Relaxed surfaces of IrSi (Pnma)

Miller indices refer to the conventional cell with roughly a = 5.6 Å, b = 3.2 Å, c = 6.3 Å. A slab's termination, or an adsorbate's site, needn't be the most stable one. Unless it was free, the lattice is the bulk crystal's, which may come from another functional.

A (011) slab with CO added as an adsorbate (1 C, 12 Ir, 1 O and 12 Si atoms), relaxed in RPBE with the first 14 atoms held:
26
Lattice="5.5958 0 0 0 7.1405 0 0 0 21.9854" pbc="T T F"
Si 3.816 0.921 6.171
Si 4.578 4.491 6.171
Ir 0.037 2.432 6.723
Ir 2.761 6.002 6.723
Ir 2.865 2.969 6.947
Ir 5.529 6.54 6.947
Si 1.721 0.891 7.647
Si 1.076 4.461 7.647
Si 4.562 2.827 8.821
Si 3.832 6.397 8.821
Ir 5.57 0.797 9.69
Ir 2.823 4.367 9.69
Ir 2.773 1.259 9.796
Ir 0.025 4.83 9.796
Si 1.771 6.377 10.632
Si 1.008 2.801 10.667
Si 4.532 1.279 11.814
Si 3.92 4.795 11.799
Ir 2.679 2.723 12.456
Ir 0.082 6.321 12.495
Ir 2.861 6.837 12.71
Ir 5.51 3.308 13.122
Si 1.056 1.186 13.325
Si 1.811 4.794 13.278
C 4.864 3.555 14.884
O 4.483 3.649 15.977

A (011) slab with CO added as an adsorbate (1 C, 12 Ir, 1 O and 12 Si atoms), relaxed in RPBE with the first 14 atoms held:
26
Lattice="5.5958 0 0 0 7.1405 0 0 0 21.9854" pbc="T T F"
Si 3.816 0.921 6.171
Si 4.578 4.491 6.171
Ir 0.037 2.432 6.723
Ir 2.761 6.002 6.723
Ir 2.865 2.969 6.947
Ir 5.529 6.54 6.947
Si 1.721 0.891 7.647
Si 1.076 4.461 7.647
Si 4.562 2.827 8.821
Si 3.832 6.397 8.821
Ir 5.57 0.797 9.69
Ir 2.823 4.367 9.69
Ir 2.773 1.259 9.796
Ir 0.025 4.83 9.796
Si 1.009 2.794 10.639
Si 1.754 6.362 10.667
Si 4.569 1.092 11.822
Si 3.897 4.674 11.805
Ir 0.064 6.154 12.584
Ir 2.847 6.735 12.747
Ir 2.871 2.637 12.842
Ir 0.051 3.11 12.966
Si 1.048 1.025 13.372
Si 1.792 4.72 13.353
C 4.05 2.823 14.42
O 4.131 2.833 15.597

A (011) slab (12 Ir and 12 Si atoms), relaxed in RPBE with the first 14 atoms held:
24
Lattice="5.5958 0 0 0 7.1405 0 0 0 21.9854" pbc="T T F"
Si 3.816 0.921 6.171
Si 4.578 4.491 6.171
Ir 0.037 2.432 6.723
Ir 2.761 6.002 6.723
Ir 2.865 2.969 6.947
Ir 5.529 6.54 6.947
Si 1.721 0.891 7.647
Si 1.076 4.461 7.647
Si 4.562 2.827 8.821
Si 3.832 6.397 8.821
Ir 5.57 0.797 9.69
Ir 2.823 4.367 9.69
Ir 2.773 1.259 9.796
Ir 0.025 4.83 9.796
Si 1.033 2.799 10.665
Si 1.765 6.369 10.663
Si 4.518 1.165 11.839
Si 3.875 4.735 11.839
Ir 2.731 2.656 12.54
Ir 0.068 6.227 12.534
Ir 5.559 3.193 12.763
Ir 2.834 6.763 12.762
Si 1.018 1.133 13.315
Si 1.782 4.704 13.315
